Relaxed structures: amorphous SiO2/HfO2 with an oxide layer of 50% Ba and 50% Ge

Each slab has the added oxide between SiO2 below and HfO2 above. Learned potentials melted, quenched and relaxed it. DFT then relaxed only its middle, for up to 12 steps.

A slab (Ba4Ge4Hf24O108Si24), relaxed in r2SCAN:
164
Lattice="10.5 0 0 0 10.5 0 0 0 29" pbc="T T F"
O 8.869 8.301 5.122
O 10.175 5.834 5.243
O 0.759 0.532 5.379
O 0.396 3.266 5.424
O 6.502 7.397 5.369
O 6.655 10.052 5.372
O 6.299 2.237 5.508
O 8.28 4 5.523
O 0.887 8.255 5.683
Si 10.03 7.358 5.809
Si 7.415 8.677 5.766
Si 9.808 4.388 5.917
O 5.803 4.938 5.921
Si 6.811 3.659 6.114
Si 0.844 1.93 6.229
Si 6.358 0.833 6.353
Si 0.954 9.727 6.365
Si 6.037 6.415 6.564
O 2.39 1.992 6.792
O 2.43 9.941 7.033
O 4.859 0.7 7.069
O 4.779 7.23 7.206
O 7.738 0.859 7.251
O 10.222 1.77 7.429
O 9.678 7.114 7.373
O 7.6 8.695 7.408
O 10.159 9.803 7.387
Si 3.263 0.778 7.503
O 9.866 4.404 7.532
O 6.827 3.411 7.711
O 7.197 6.24 7.723
Si 9.21 0.554 7.898
Si 8.287 7.394 8.141
O 2.878 5.903 8.273
O 4.265 3.652 8.53
Si 3.914 7.117 8.549
O 1.588 3.677 8.715
Si 5.792 3.244 9.02
Si 0.102 4.276 8.956
Si 2.959 4.457 9.028
O 3.264 8.531 8.956
O 3.175 0.945 9.081
O 9.201 0.664 9.513
O 0.327 5.753 9.647
O 5.585 1.751 9.719
O 8.314 7.809 9.679
O 9.821 3.261 9.977
O 4.701 6.966 9.975
Si 4.277 0.882 10.252
O 6.339 4.183 10.254
Si 9.799 1.743 10.577
Si 3.742 8.278 10.566
O 3.045 4.556 10.661
O 4.499 9.835 10.719
Si 0.899 6.627 10.908
O 2.151 7.627 10.9
O 0.782 1.292 11.093
Si 8.579 7.407 11.224
O 8.211 5.824 11.267
O 10.197 7.591 11.403
O 3.511 1.614 11.489
Si 6.963 4.855 11.586
O 8.8 1.607 11.845
Si 2.356 4.534 12.129
O 1.101 5.535 12.105
Si 2.012 1.558 12.16
O 4.171 7.981 12.169
O 5.988 5.774 12.527
O 8.025 8.242 12.453
O 1.884 3.107 12.697
O 7.588 3.801 12.659
O 6.284 1.538 12.94
Si 7.718 2.19 12.918
Ge 4.467 6.496 12.997
O 3.465 5.082 13.188
O 1.969 0.529 13.358
Ba 0.129 9.3 13.421
Ba 6.005 9.536 13.362
O 8.515 1.92 14.36
O 4.541 7.402 14.49
Ba 4.397 2.175 14.771
Ba 7.936 6.264 14.768
O 10.488 7.046 14.833
O 5.563 0.179 15.597
Ge 8.218 2.834 15.818
O 7.072 8.365 15.848
O 9.271 4.235 15.934
O 5.548 5.514 15.943
O 2.622 6.015 15.949
O 6.533 3.23 15.993
Ge 4.279 6.693 16.099
Ge 1.074 6.887 16.127
O 1.262 8.553 16.697
Hf 6.086 9.499 17.015
O 4.33 8.11 17.167
O 8.64 2.311 17.446
O 4.092 3.093 17.521
Hf 5.843 4.308 17.63
O 0.656 5.876 17.602
O 0.832 0.462 17.739
O 0.891 3.256 17.817
O 4.143 0.15 17.895
O 7.725 5.206 17.918
O 7.795 10.399 17.872
Hf 9.594 4.201 18.029
O 4.209 5.623 18
Hf 9.721 9.663 18.081
Hf 2.568 4.277 18.223
Hf 2.433 9.567 18.159
O 9.137 7.773 18.37
O 6.189 2.767 18.963
O 6.266 8.032 18.957
Hf 4.381 1.597 19.24
O 0.65 8.904 19.24
Hf 7.765 1.482 19.259
Hf 0.815 1.78 19.336
Hf 7.755 6.681 19.313
Hf 4.567 7.065 19.342
O 2.772 7.931 19.292
Hf 0.781 6.964 19.409
O 2.637 2.83 19.594
O 9.517 2.871 19.591
O 2.491 0.342 19.81
O 9.535 0.314 19.752
O 2.297 5.505 19.803
O 5.995 5.564 19.817
O 9.618 5.621 19.781
O 6.03 0.433 19.856
O 0.782 1.515 21.448
O 4.285 1.51 21.447
O 7.79 1.514 21.451
O 0.786 6.766 21.46
O 4.288 6.761 21.456
O 7.793 6.763 21.456
O 4.285 4.234 21.645
O 0.789 9.485 21.648
O 4.29 9.483 21.642
O 7.794 9.486 21.645
O 0.789 4.238 21.656
O 7.79 4.237 21.651
Hf 2.54 0.1 21.927
Hf 6.041 0.101 21.931
Hf 9.541 0.105 21.934
Hf 2.538 5.352 21.943
Hf 6.038 5.351 21.937
Hf 9.54 5.355 21.944
Hf 0.787 2.763 23.038
Hf 4.286 2.763 23.033
Hf 7.788 2.765 23.038
Hf 0.79 8.019 23.043
Hf 4.291 8.017 23.037
Hf 7.792 8.017 23.038
O 2.535 1.47 23.398
O 6.037 1.47 23.404
O 9.538 1.472 23.408
O 2.54 6.724 23.414
O 6.043 6.721 23.408
O 9.539 6.725 23.418
O 2.539 3.911 23.47
O 6.034 3.912 23.46
O 9.537 3.914 23.47
O 2.543 9.166 23.461
O 6.041 9.164 23.459
O 9.541 9.168 23.465

A slab (Ba4Ge4Hf24O108Si24), relaxed in r2SCAN:
164
Lattice="10.5 0 0 0 10.5 0 0 0 29" pbc="T T F"
O 4.819 0.511 5.071
O 2.461 5.691 5.234
O 5.513 8.206 5.223
O 1.726 8.403 5.338
O 7.354 10.024 5.338
O 10.147 10.12 5.311
O 2.208 0.648 5.399
O 3.628 3.132 5.425
O 5.112 5.533 5.411
O 7.657 6.452 5.376
O 10.402 6.494 5.604
Si 3.611 1.467 5.747
Si 5.764 9.775 5.666
Si 3.704 4.766 5.837
Si 6.106 6.777 5.814
Si 1.202 9.896 5.817
Si 1.471 6.856 5.872
Si 8.765 9.824 6.155
Si 8.962 6.721 6.346
O 8.879 8.307 6.751
O 8.666 0.412 7.345
O 3.866 1.414 7.348
O 5.441 9.821 7.273
O 6.324 6.992 7.42
O 1.096 9.805 7.421
O 8.414 3.063 7.493
O 3.632 4.993 7.458
O 1.766 6.825 7.481
O 8.94 5.704 7.626
Si 7.987 1.631 8.142
Si 5.03 0.634 8.164
O 6.371 1.542 8.215
Si 3.048 6.274 8.302
Si 8.961 4.293 8.423
O 4.09 7.516 8.501
O 0.96 1.403 8.782
O 0.04 3.918 8.783
Si 5.608 7.135 8.846
Si 1.072 10.297 8.957
O 8.937 1.757 9.494
Si 10.46 2.428 9.514
O 4.722 0.691 9.733
O 6.233 8.345 9.683
O 2.464 9.909 9.71
O 2.907 5.575 9.779
O 5.521 5.796 9.754
O 8.219 4.503 9.853
O 4.612 3.388 10.099
O 10.453 9.753 10.055
Si 4.324 4.974 10.505
Si 4.441 1.948 10.742
O 0.446 2.595 11.038
O 2.943 1.581 11.242
Si 6.694 8.395 11.218
Si 2.779 10.444 11.222
O 8.127 7.727 11.27
Si 8.155 4.534 11.514
O 6.779 9.975 11.623
Si 0.029 9.697 11.709
O 4.115 9.845 11.892
O 3.948 4.99 12.035
O 9.384 5.634 11.995
O 5.365 1.629 12.097
O 8.541 3.045 12.065
O 6.809 4.968 12.169
O 1.545 10.043 12.152
Ba 1.462 5.066 12.331
O 5.714 7.669 12.275
Si 5.492 0.026 12.434
O 9.634 0.382 12.445
O 10.275 8.219 12.351
Ge 9.987 2.18 12.488
Si 9.007 7.154 12.5
O 0.419 2.812 13.753
Ba 5.33 3.792 13.84
O 3.542 7.896 13.915
Ge 5.24 8.119 13.895
O 8.414 7.268 13.978
O 5.647 9.919 13.955
O 7.394 2.115 14.541
O 1.838 6.064 14.681
Ba 8.441 10.218 14.967
Si 2.573 7.391 15.142
O 8.921 4.769 15.232
O 6.045 7.307 15.181
O 1.492 8.624 15.348
Ge 8.02 3.28 15.637
Hf 7.739 6.344 15.793
Ba 1.034 4.002 16.047
O 3.879 3.809 16.115
O 6.667 4.321 16.243
O 0.1 0.384 16.281
O 3.499 7.382 16.484
Ge 1.393 9.795 16.605
O 8.991 2.358 16.73
O 8.848 7.701 16.679
O 2.889 10.291 17.431
Hf 4.986 4.012 17.589
O 6.296 6.279 17.752
O 6.043 2.088 17.874
O 1.031 6.063 17.939
O 1.114 2.28 17.972
Hf 4.64 7.445 18.064
O 0.627 9.053 18.057
O 5.584 9.357 18.119
Hf 9.881 1.321 18.159
Hf 9.928 7.23 18.305
Hf 4.554 0.698 18.416
O 8.833 5.549 18.471
O 3.898 5.503 18.641
O 3.8 2.646 18.715
O 8.23 0.207 18.791
O 9.043 2.673 19.371
O 3.19 7.879 19.399
Hf 2.121 5.953 19.544
Hf 7.272 5.983 19.538
Hf 2.075 2.297 19.639
Hf 7.205 2.262 19.569
O 8.419 7.828 19.594
Hf 7.064 9.315 19.598
Hf 1.909 9.404 19.634
O 3.262 0.437 19.911
O 6.343 4.116 19.875
O 0.652 0.63 20.007
O 5.945 0.603 20.102
O 1.333 4.138 20.079
O 0.724 7.566 20.113
O 5.896 7.552 20.066
O 1.929 2.349 21.726
O 7.182 2.35 21.744
O 1.925 5.848 21.725
O 7.177 5.853 21.743
O 1.931 9.363 21.727
O 7.186 9.359 21.744
O 9.9 2.35 21.93
O 4.656 2.352 21.936
O 9.897 5.849 21.927
O 4.651 5.854 21.93
O 4.657 9.355 21.935
O 9.902 9.351 21.932
Hf 0.517 0.602 22.212
Hf 5.771 0.603 22.229
Hf 0.513 4.1 22.21
Hf 5.767 4.102 22.226
Hf 0.512 7.6 22.208
Hf 5.766 7.603 22.227
Hf 8.434 2.347 23.327
Hf 3.176 2.351 23.317
Hf 8.431 5.848 23.326
Hf 3.175 5.851 23.314
Hf 8.436 9.35 23.327
Hf 3.179 9.355 23.315
O 1.886 0.606 23.688
O 4.326 0.602 23.749
O 7.14 0.602 23.706
O 9.583 0.599 23.747
O 1.882 4.103 23.683
O 4.322 4.104 23.744
O 7.136 4.101 23.7
O 9.579 4.099 23.744
O 1.883 7.604 23.677
O 4.321 7.602 23.745
O 7.136 7.602 23.7
O 9.579 7.596 23.742

A slab (Ba4Ge4Hf24O108Si24), relaxed in r2SCAN:
164
Lattice="10.5 0 0 0 10.5 0 0 0 29" pbc="T T F"
O 3.032 5.545 5.02
O 3.666 2.724 5.097
O 1.016 7.548 5.055
O 10.329 9.98 5.245
O 8.821 7.913 5.321
O 6.169 8.656 5.445
O 4.324 0.111 5.481
O 1.853 0.997 5.628
O 9.912 2.078 5.742
O 6.963 6.157 5.685
Si 2.386 6.914 5.702
O 3.54 8.05 5.683
Si 10.304 8.427 5.723
Si 3.625 4.202 5.786
Si 3.38 1.358 5.949
Si 7.364 7.682 5.989
Si 4.714 9.126 6.026
Si 0.332 0.782 6.064
O 7.902 3.769 6.173
O 5.187 4.408 6.154
O 10.488 4.592 6.465
Si 6.7 4.818 6.531
Si 9.413 3.357 6.609
O 2.556 3.998 7.01
O 1.871 6.428 7.186
Si 1.29 4.928 7.422
O 10.494 8.426 7.354
O 3.558 1.579 7.555
O 7.48 7.823 7.588
O 4.841 9.188 7.628
O 0.295 0.471 7.667
O 6.757 5.049 8.142
O 9.469 2.91 8.169
Si 10.331 9.633 8.443
O 4.723 3.605 8.77
O 0.927 4.497 8.942
Si 4.119 2.106 8.95
O 8.828 9.549 9.036
Si 7.671 8.403 9.067
Si 5.047 9.813 9.109
O 5.269 0.954 9.286
Si 5.598 4.914 9.304
Si 10.132 3.646 9.458
O 6.413 9.184 9.684
O 0.84 9.413 9.658
O 4.62 6.035 9.777
O 9.167 4.783 10.044
O 7.924 7.122 10.002
O 3.809 9.379 10.025
O 2.961 2.019 10.072
O 10.335 2.54 10.59
O 6.68 4.802 10.702
Si 8.082 5.71 10.735
Si 0.628 9.341 11.249
O 9.951 8.27 11.563
Si 3.538 9.394 11.631
Si 3.151 1.997 11.716
O 0.155 0.247 11.837
O 2.018 8.842 11.873
Ba 6.786 2.241 12.044
O 3.625 0.464 12.108
Si 0.137 1.864 12.063
O 4.284 3.06 12.071
Ba 4.229 5.79 12.225
O 8.637 6.08 12.237
O 1.685 2.305 12.393
O 4.484 8.425 12.462
Si 9.446 7.398 12.802
O 9.458 2.131 13.102
O 0.257 7.142 13.743
O 8.401 8.214 13.771
O 5.95 1.036 14.134
O 5.783 3.802 14.421
O 6.413 6.483 14.61
Ba 4.806 9.345 14.783
O 2.515 0.098 15.09
Ge 7.89 7.251 15.187
Ge 5.566 2.252 15.282
Si 0.254 6.944 15.378
Ba 9.149 0.781 15.456
Ge 5.879 5.112 15.617
O 1.644 6.131 15.635
O 9.27 6.221 15.574
O 4.13 5.395 15.705
Ge 2.388 1.34 16.198
O 3.978 2.362 16.171
O 7.012 2.213 16.285
O 7.357 8.464 16.297
O 0.808 2.15 16.404
Si 3.062 6.391 16.41
O 0.204 8.163 16.435
O 3.71 7.868 16.513
O 7.095 4.87 16.79
O 2.63 1.08 17.959
O 8.957 1.784 18.036
O 2.861 6.195 18
Hf 7.247 3.102 18.092
O 9.238 4.248 18.189
O 5.452 9.531 18.24
O 9.033 9.666 18.183
O 5.606 1.735 18.324
Hf 0.231 2.872 18.278
O 5.302 4.163 18.306
Hf 7.242 8.476 18.333
O 2.07 3.786 18.352
Hf 0.072 8.293 18.493
O 2.024 8.98 18.517
Hf 3.863 2.737 18.6
Hf 3.919 8.077 18.646
O 5.844 7.031 18.689
O 8.697 7.159 18.858
O 0.529 6.595 19.495
Hf 9.019 0.492 19.747
O 0.437 1.419 19.665
Hf 2.124 5.346 19.747
Hf 2.115 0.12 19.766
Hf 5.609 0.402 19.811
Hf 5.408 5.441 19.813
Hf 9.223 5.443 19.759
O 7.363 1.6 20.017
O 3.771 1.433 20.135
O 7.322 4.564 20.088
O 0.328 4.158 20.247
O 3.74 6.687 20.169
O 0.221 9.459 20.239
O 7.311 9.489 20.18
O 3.795 4.108 20.281
O 3.861 9.427 20.258
O 2.064 0.102 21.909
O 5.571 0.104 21.904
O 9.074 0.098 21.913
O 2.06 5.35 21.909
O 5.57 5.349 21.905
O 9.066 5.348 21.909
O 2.064 2.825 22.098
O 5.567 2.828 22.098
O 9.065 2.821 22.098
O 2.069 8.077 22.1
O 5.572 8.079 22.089
O 9.075 8.074 22.1
Hf 0.314 3.944 22.391
Hf 3.815 3.945 22.391
Hf 7.318 3.946 22.392
Hf 0.321 9.197 22.398
Hf 3.821 9.197 22.387
Hf 7.325 9.197 22.387
Hf 2.067 1.361 23.49
Hf 5.569 1.362 23.487
Hf 9.067 1.36 23.493
Hf 2.065 6.611 23.489
Hf 5.568 6.614 23.482
Hf 9.067 6.609 23.491
O 0.322 0.072 23.87
O 3.823 0.073 23.855
O 7.319 0.073 23.856
O 0.315 2.512 23.918
O 3.816 2.513 23.918
O 7.316 2.514 23.922
O 0.316 5.32 23.861
O 3.816 5.325 23.855
O 7.319 5.323 23.861
O 0.318 7.762 23.925
O 3.822 7.764 23.912
O 7.316 7.764 23.913

A slab (Ba4Ge4Hf24O108Si24), relaxed in r2SCAN:
164
Lattice="10.5 0 0 0 10.5 0 0 0 29" pbc="T T F"
O 9.397 2.346 5.106
O 0.727 4.237 5.139
O 8.346 4.826 5.113
Si 9.644 3.925 5.508
O 1.41 1.772 5.576
O 10.32 10.194 5.597
O 6.551 6.678 5.719
O 3.377 3.662 5.783
Si 10.37 1.303 5.892
Si 1.814 3.294 5.986
O 2.364 9.515 6.101
Si 7.235 5.285 6.229
O 4.699 8.564 6.325
O 6.019 4.172 6.375
O 4.219 6.012 6.644
Si 0.819 9.331 6.552
Si 5.361 7.169 6.712
Si 4.443 4.417 6.767
O 0.429 7.787 6.88
O 9.6 4.135 7.095
Si 3.451 9.07 7.229
O 9.992 1.498 7.473
O 1.483 3.366 7.584
O 7.773 5.666 7.739
O 2.749 7.837 8.067
O 0.869 9.965 8.052
Si 0.24 4.218 8.213
Si 1.226 7.245 8.228
O 5.928 7.349 8.239
O 4.053 10.207 8.232
O 4.112 3.984 8.292
O 0.948 5.666 8.325
Si 10.428 0.563 8.727
O 6.337 0.671 8.858
Si 7.055 6.426 8.966
Si 4.858 0.353 9.435
O 8.915 0.364 9.366
O 7.571 2.835 9.571
O 0.529 7.837 9.582
O 3.913 1.637 9.685
Si 4.01 3.242 9.724
Si 7.581 1.225 9.75
O 0.037 3.862 9.793
O 6.486 5.276 9.905
O 7.947 7.351 9.932
O 0.698 1.155 10.05
O 2.665 3.915 10.242
Si 6.793 3.842 10.649
O 5.189 3.469 10.805
Si 1.247 4.299 10.833
O 5.089 9.942 10.791
O 1.207 5.876 11.13
Si 0.526 7.319 11.108
O 7.162 0.955 11.31
Si 0.383 0.899 11.625
Si 7.973 7.488 11.57
O 9.6 7.346 11.879
O 7.393 8.98 11.899
O 10.197 9.928 11.92
Si 6.329 10.189 11.875
O 7.507 3.837 12.017
O 1.655 8.177 11.954
O 1.344 3.651 12.299
O 1.79 0.426 12.418
O 10.052 1.964 12.503
O 7.104 6.554 12.503
Si 1.069 9.477 12.72
Ba 4.532 6.826 12.849
O 5.663 10.409 13.335
Si 0.257 3.158 13.384
O 9.792 4.33 13.936
Ba 7.176 4.459 14.28
O 0.829 9.067 14.255
O 3.461 9.079 14.369
O 6.02 7.985 14.749
O 1.01 2.751 14.769
Ge 5.195 9.483 14.79
O 3.918 5.498 14.994
O 6.168 2.26 15.251
Ba 8.569 8.018 15.345
Si 2.11 9.026 15.315
Ba 3.55 2.223 15.675
O 8.751 2.664 16.043
Hf 10.208 3.918 15.959
O 1.995 7.546 15.969
Ge 7.41 1.518 16.153
O 5.114 10.439 16.213
O 8.284 10.475 16.159
O 8.923 5.444 16.312
Ge 2.983 6.119 16.281
O 1.914 10.288 16.254
O 1.694 4.98 16.828
O 3.803 6.446 17.822
O 6.965 1.284 17.927
O 3.871 3.7 17.9
O 10.321 9.055 17.938
O 10.327 3.84 18.038
O 6.881 3.91 18.043
O 3.37 1.109 18.099
O 10.428 1.081 18.104
O 6.879 6.431 18.107
O 3.424 9.093 18.084
O 6.905 9.194 18.107
O 10.405 6.281 18.345
Hf 5.109 10.246 18.31
Hf 1.656 10.296 18.311
Hf 8.701 10.303 18.297
Hf 8.519 5.161 18.37
Hf 5.251 5.009 18.52
Ge 1.217 5.059 18.601
Hf 3.492 2.501 19.536
Hf 10.381 2.393 19.59
Hf 6.939 2.519 19.609
O 1.682 3.632 19.595
Hf 3.442 7.712 19.556
Hf 6.899 7.791 19.616
Hf 10.358 7.82 19.622
O 8.663 3.627 19.827
O 1.637 8.821 19.795
O 5.224 1.092 19.939
O 1.845 6.226 19.894
O 5.134 8.858 19.869
O 8.664 8.91 19.857
O 1.658 1.117 20.03
O 8.624 1.083 19.99
O 5.226 3.648 20.031
O 5.113 6.343 20.068
O 8.588 6.381 20.063
O 3.418 2.22 21.699
O 6.918 2.221 21.7
O 10.412 2.223 21.701
O 3.417 7.471 21.711
O 6.919 7.473 21.712
O 10.411 7.475 21.713
O 3.42 4.946 21.903
O 6.921 4.946 21.904
O 10.42 4.948 21.907
O 3.419 10.193 21.896
O 6.92 10.193 21.9
O 10.419 10.195 21.9
Hf 1.669 0.809 22.182
Hf 5.171 0.808 22.182
Hf 8.669 0.811 22.185
Hf 1.67 6.061 22.196
Hf 5.172 6.06 22.196
Hf 8.669 6.064 22.2
Hf 3.42 3.471 23.285
Hf 6.921 3.47 23.288
Hf 10.42 3.472 23.288
Hf 3.42 8.726 23.291
Hf 6.92 8.726 23.294
Hf 10.418 8.728 23.295
O 1.669 2.178 23.653
O 5.17 2.177 23.654
O 8.668 2.178 23.66
O 1.673 4.618 23.719
O 5.17 4.617 23.718
O 8.671 4.619 23.72
O 1.667 7.432 23.666
O 5.169 7.431 23.668
O 8.667 7.432 23.674
O 1.671 9.873 23.713
O 5.168 9.873 23.714
O 8.67 9.875 23.716

A slab (Ba4Ge4Hf24O108Si24), relaxed in r2SCAN:
164
Lattice="10.5 0 0 0 10.5 0 0 0 29" pbc="T T F"
O 9.19 0.723 5.022
O 6.332 1.3 5.002
O 3.861 0.31 5.165
O 1.359 10.039 5.248
O 3.289 8.157 5.429
O 3.444 5.372 5.581
Si 7.74 1.018 5.776
Si 2.856 9.693 5.811
Si 10.483 0.13 5.894
Si 4.929 1.329 5.856
O 4.402 2.863 5.936
Si 3.821 6.833 6.208
O 5.456 6.79 6.225
Si 3.469 4.04 6.531
O 7.414 4.981 6.495
O 1.947 3.514 6.581
O 8.003 7.577 6.591
O 7.447 10.14 6.558
O 9.841 3.925 6.729
O 0.426 1.409 6.764
O 7.867 2.301 6.763
O 9.927 9.384 6.767
Si 6.879 6.454 6.92
Si 0.567 2.962 7.155
Si 8.284 3.799 7.191
Si 8.409 9.022 7.196
O 5.157 0.792 7.389
O 3.045 9.826 7.441
O 3.082 6.84 7.686
O 3.98 4.497 8.036
O 5.314 8.679 8.209
Si 4.472 10.071 8.215
O 6.716 6.516 8.539
O 0.556 2.949 8.773
O 8.104 3.951 8.782
O 8.279 9.181 8.788
Si 3.474 5.811 8.875
Si 5.778 7.548 9.322
O 2.275 5.382 9.837
O 4.517 6.654 9.823
O 4.276 10.494 9.767
O 2.067 1.422 10.029
O 5.91 3.149 10.211
Si 7.417 3.837 10.219
Si 0.693 2.275 10.257
Si 8.188 8.885 10.354
O 6.63 8.279 10.512
Si 3.207 0.656 10.808
O 9.294 7.817 10.794
O 10.092 1.316 10.952
O 7.419 5.237 10.982
O 8.309 2.849 11.134
O 1.099 3.488 11.291
Si 1.683 4.984 11.284
O 8.261 10.172 11.293
O 0.535 6.026 11.639
O 2.595 9.926 11.637
Si 8.491 1.303 11.709
Si 5.587 2.479 11.676
O 4.1 1.683 11.764
O 6.623 1.269 11.946
Si 10.029 7.195 12.103
O 2.874 5.026 12.431
O 5.548 6.571 12.585
O 0.506 8.381 12.73
Ba 5.582 9.488 12.712
O 5.645 3.665 12.786
O 3.174 7.848 12.834
Si 2.022 9.027 12.91
Hf 7.17 5.244 12.954
Ge 3.919 6.306 13.065
O 8.907 6.554 13.075
O 8.717 1.323 13.367
O 8.182 3.824 14.073
O 2.133 9.95 14.174
Si 8.071 2.284 14.555
Ba 3.528 3.046 14.58
O 4.106 5.759 14.745
O 6.831 5.991 14.854
O 6.589 1.864 15.153
O 5.776 9.824 15.257
O 1.546 7.018 15.353
O 1.386 2.207 15.547
O 8.375 8.37 15.619
Ba 0.189 9.878 15.632
Si 5.46 6.024 15.662
Ba 9.459 5.976 15.687
O 9.078 2.009 15.846
Ge 6.764 8.604 16.105
O 5.433 7.471 16.391
Ge 0.095 2.483 16.599
Hf 5.728 0.821 16.719
O 5.381 4.77 16.654
Ge 2.046 7.321 16.941
O 4.284 2.162 17.343
O 2.436 9.027 17.312
O 0.034 4.021 17.439
O 6.834 9.688 17.555
O 0.531 6.87 17.778
O 6.832 1.948 17.869
O 0.139 1.417 18.031
O 3.353 6.804 18.118
Hf 5.485 3.759 18.286
O 7.379 7.158 18.371
O 4.619 0.101 18.689
O 3.556 3.871 19.03
O 7.397 3.993 19.041
Hf 3.397 9.064 19.049
O 0.062 9.182 19.122
Hf 3.533 1.768 19.428
Hf 0.234 3.895 19.428
Hf 7.204 8.909 19.38
O 2.253 0.117 19.702
O 8.345 0.139 19.692
Hf 0.156 0.476 19.748
Hf 7.453 1.944 19.715
O 5.445 5.397 19.703
O 9.457 5.432 19.733
Hf 0.186 7.215 19.669
Hf 3.44 5.771 19.815
Hf 7.466 5.858 19.813
O 1.497 5.338 19.909
O 5.401 8.347 20.147
O 5.433 2.403 20.164
O 1.674 2.546 20.186
O 9.278 2.608 20.245
O 2.145 7.83 20.249
O 8.736 7.837 20.322
O 0.192 1.351 21.856
O 3.688 1.352 21.858
O 7.191 1.351 21.857
O 0.192 6.602 21.86
O 3.689 6.601 21.861
O 7.188 6.603 21.861
O 0.189 3.873 22.049
O 3.693 9.126 22.05
O 3.69 3.874 22.053
O 7.19 3.874 22.051
O 0.19 9.123 22.051
O 7.189 9.123 22.054
Hf 1.939 2.755 22.341
Hf 5.439 2.756 22.341
Hf 8.94 2.755 22.341
Hf 1.941 8.006 22.344
Hf 5.438 8.004 22.347
Hf 8.94 8.005 22.345
Hf 0.19 0.09 23.437
Hf 3.691 0.09 23.439
Hf 7.19 0.089 23.44
Hf 0.19 5.339 23.439
Hf 3.689 5.339 23.442
Hf 7.19 5.339 23.44
O 1.938 1.379 23.814
O 5.441 1.374 23.809
O 8.94 1.375 23.81
O 1.94 6.63 23.817
O 5.437 6.625 23.816
O 8.94 6.626 23.814
O 1.937 4.188 23.868
O 5.441 4.184 23.87
O 8.94 4.186 23.869
O 1.941 9.44 23.867
O 5.439 9.434 23.875
O 8.941 9.436 23.872

A slab (Ba4Ge4Hf24O108Si24), relaxed in r2SCAN:
164
Lattice="10.5 0 0 0 10.5 0 0 0 29" pbc="T T F"
O 3.067 4.83 5.066
O 4.667 7.1 5.134
O 5.625 4.54 5.186
O 2.52 8.545 5.261
O 5.421 1.825 5.447
O 1.335 2.779 5.476
O 0.708 10.421 5.519
Si 4.436 5.567 5.58
O 0.04 7.7 5.596
O 4.965 9.688 5.579
O 9.241 5.176 5.707
O 7.597 3.036 5.945
Si 4.02 8.399 5.871
O 3.071 0.876 5.968
Si 1.106 8.886 5.979
Si 1.522 1.25 6.082
Si 5.995 3.208 6.051
Si 2.011 4.146 6.108
Si 4.64 0.647 6.213
Si 10.241 6.297 6.374
O 1.077 5.396 6.562
Si 8.636 4.002 6.676
O 4.352 5.691 7.201
O 9.753 3.099 7.417
O 2.792 3.655 7.462
O 3.855 8.33 7.5
O 1.115 1.322 7.627
O 5.402 3.393 7.575
O 1.316 8.785 7.606
O 5.012 0.699 7.797
O 7.817 4.798 7.832
O 9.558 6.74 7.793
Si 4.153 4.334 8.06
Si 10.461 2.067 8.435
Si 2.661 8.774 8.523
Si 8.626 5.834 8.762
O 9.21 1.177 8.933
O 3.007 10.189 9.187
Si 4.499 0.328 9.306
O 0.665 2.929 9.65
O 4.102 4.68 9.628
O 2.51 7.622 9.618
O 7.647 6.637 9.748
O 9.55 4.952 9.778
O 5.405 9.745 10.123
O 4.304 1.622 10.292
Si 8.976 0.961 10.541
Si 10.153 3.733 10.629
O 10.335 0.067 10.814
O 9.396 8.148 10.879
O 9.132 2.559 11.114
O 7.608 0.557 11.172
Si 3.82 4.843 11.234
Si 8.096 7.249 11.189
Si 2.639 7.601 11.216
Si 3.36 1.875 11.625
O 2.708 6.023 11.621
Si 5.493 8.982 11.557
Si 10.421 9.176 11.602
O 3.038 3.481 11.688
O 6.772 8.008 11.71
O 4.066 8.181 11.726
O 1.362 8.419 11.806
O 2.04 1.144 11.989
O 0.092 4.363 12.076
O 5.106 5.005 12.142
Ba 6.714 2.866 12.265
O 8.614 6.127 12.259
O 4.42 1.668 12.945
O 5.513 9.849 12.932
O 9.782 9.547 13.034
Si 9.571 5.146 13.137
Si 4.589 0.299 13.848
Ba 1.41 2.636 13.93
O 8.563 4.111 13.872
O 0.165 5.626 14.268
O 3.123 10.316 14.264
Ba 4.14 5.955 14.528
O 8.623 7.48 14.717
Hf 9.388 9.324 14.85
O 6.092 3.061 15.037
O 5.408 0.592 15.252
O 0.607 8.452 15.284
O 0.261 0.566 15.397
O 6.481 5.893 15.38
O 3.358 3.561 15.544
Hf 7.564 4.104 15.733
O 8.175 0.299 15.832
Hf 2.136 9.84 15.929
Hf 10.354 6.668 15.953
O 6.411 8.636 15.992
Ge 7.461 7.126 16.127
O 3.109 8.13 16.187
O 9.213 2.933 16.412
Ge 9.58 1.271 16.524
Hf 4.699 2.582 16.487
Ge 6.52 10.31 16.525
O 8.732 5.667 16.596
O 9.016 8.235 16.939
O 3.291 0.869 16.963
O 6.38 4.06 17.485
O 6.087 1.154 17.619
O 0.859 6.421 17.67
O 1.429 9.427 17.794
O 10.085 0.779 18.075
O 3.718 6.016 18.197
O 7.124 6.873 18.178
Hf 2.927 7.844 18.156
O 7.334 9.766 18.339
Ge 8.152 8.249 18.506
O 3.902 2.856 18.587
O 4.163 9.254 18.662
Hf 3.744 0.629 18.973
Hf 7.244 4.785 19.154
O 7.903 2.876 19.317
Hf 7.278 1.024 19.506
Hf 3.76 4.605 19.508
Hf 0.393 9.81 19.492
Ba 0.036 2.893 19.576
Hf 0.353 6.502 19.592
O 9.494 8.165 19.591
O 1.59 8.038 19.82
O 9.108 5.432 19.914
O 1.945 0.57 20.006
O 5.429 0.777 20.147
O 1.861 5.202 20.083
O 5.566 5.218 20.104
O 9.094 0.372 20.199
O 0.255 4.189 21.765
O 3.752 4.187 21.767
O 7.252 4.188 21.765
O 0.254 9.439 21.763
O 3.752 9.438 21.764
O 7.253 9.438 21.762
O 0.255 1.466 21.958
O 3.754 1.465 21.959
O 7.253 1.465 21.957
O 0.254 6.716 21.959
O 3.754 6.714 21.961
O 7.255 6.715 21.957
Hf 2.003 0.352 22.248
Hf 5.503 0.352 22.247
Hf 9.004 0.353 22.247
Hf 5.503 5.601 22.25
Hf 9.004 5.602 22.249
Hf 2.003 5.601 22.25
Hf 0.254 2.937 23.348
Hf 3.754 2.937 23.349
Hf 7.254 2.937 23.348
Hf 0.254 8.189 23.348
Hf 3.755 8.188 23.349
Hf 7.254 8.188 23.346
O 2.001 4.232 23.725
O 5.503 4.233 23.724
O 9.003 4.231 23.721
O 2.002 9.483 23.722
O 5.504 9.483 23.721
O 9.002 9.482 23.719
O 2.005 1.79 23.773
O 5.504 1.792 23.772
O 9.003 1.79 23.771
O 2.004 7.041 23.774
O 5.505 7.043 23.772
O 9.004 7.041 23.773
